Relaxed crystal structures

MgAlTe2I (P3m1), relaxed in r2SCAN+rVV10:
{"group": "P3m1", "cell": {"a": 4.206, "c": 10.392}, "sites": [["Mg", "1a", 0, 0, 0], ["Te", "1c", "2/3", "1/3", 0.1442], ["Al", "1c", "2/3", "1/3", 0.3877], ["Te", "1a", 0, 0, 0.5001], ["I", "1b", "1/3", "2/3", 0.835]]}

MgAlTe2Br (P3m1), relaxed in r2SCAN+rVV10:
{"group": "P3m1", "cell": {"a": 4.14, "c": 10.032}, "sites": [["Mg", "1a", 0, 0, 0], ["Te", "1c", "2/3", "1/3", 0.1532], ["Al", "1c", "2/3", "1/3", 0.4047], ["Te", "1a", 0, 0, 0.524], ["Br", "1b", "1/3", "2/3", 0.8546]]}

MgAl3Te4I (P3m1), relaxed in r2SCAN+rVV10:
{"group": "P3m1", "cell": {"a": 4.147, "c": 19.095}, "sites": [["Mg", "1a", 0, 0, 0], ["Te", "1c", "2/3", "1/3", 0.0807], ["Al", "1c", "2/3", "1/3", 0.2126], ["Te", "1a", 0, 0, 0.2756], ["Te", "1c", "2/3", "1/3", 0.4629], ["Al", "1a", 0, 0, 0.5279], ["Al", "1a", 0, 0, 0.6621], ["Te", "1c", "2/3", "1/3", 0.7263], ["I", "1b", "1/3", "2/3", 0.9106]]}

MgAl2Te3Se (R3m), relaxed in r2SCAN+rVV10:
{"group": "R3m", "cell": {"a": 4.153, "c": 41.222}, "sites": [["Mg", "3a", 0, 0, 0], ["Te", "3a", 0, 0, 0.7054], ["Al", "3a", 0, 0, 0.7662], ["Te", "3a", 0, 0, 0.1289], ["Se", "3a", 0, 0, 0.3013], ["Al", "3a", 0, 0, 0.2453], ["Te", "3a", 0, 0, 0.8827]]}

MgAl3Te4I (R3m), relaxed in r2SCAN+rVV10:
{"group": "R3m", "cell": {"a": 4.157, "c": 57.128}, "sites": [["Mg", "3a", 0, 0, 0], ["Te", "3a", 0, 0, 0.3602], ["Al", "3a", 0, 0, 0.4043], ["Te", "3a", 0, 0, 0.092], ["Te", "3a", 0, 0, 0.4876], ["Al", "3a", 0, 0, 0.1759], ["Al", "3a", 0, 0, 0.2204], ["Te", "3a", 0, 0, 0.9083], ["I", "3a", 0, 0, 0.6368]]}

MgAl3Te4I (P-3m1), relaxed in r2SCAN+rVV10:
{"group": "P-3m1", "cell": {"a": 4.147, "c": 38.285}, "sites": [["Mg", "1a", 0, 0, 0], ["Mg", "1b", 0, 0, 0.5], ["Te", "2d", "2/3", "1/3", 0.0411], ["Al", "2d", "2/3", "1/3", 0.1067], ["Te", "2c", 0, 0, 0.1383], ["Te", "2d", "2/3", "1/3", 0.232], ["Al", "2c", 0, 0, 0.2642], ["Al", "2c", 0, 0, 0.3311], ["Te", "2d", "2/3", "1/3", 0.3634], ["I", "2d", "1/3", "2/3", 0.4563]]}
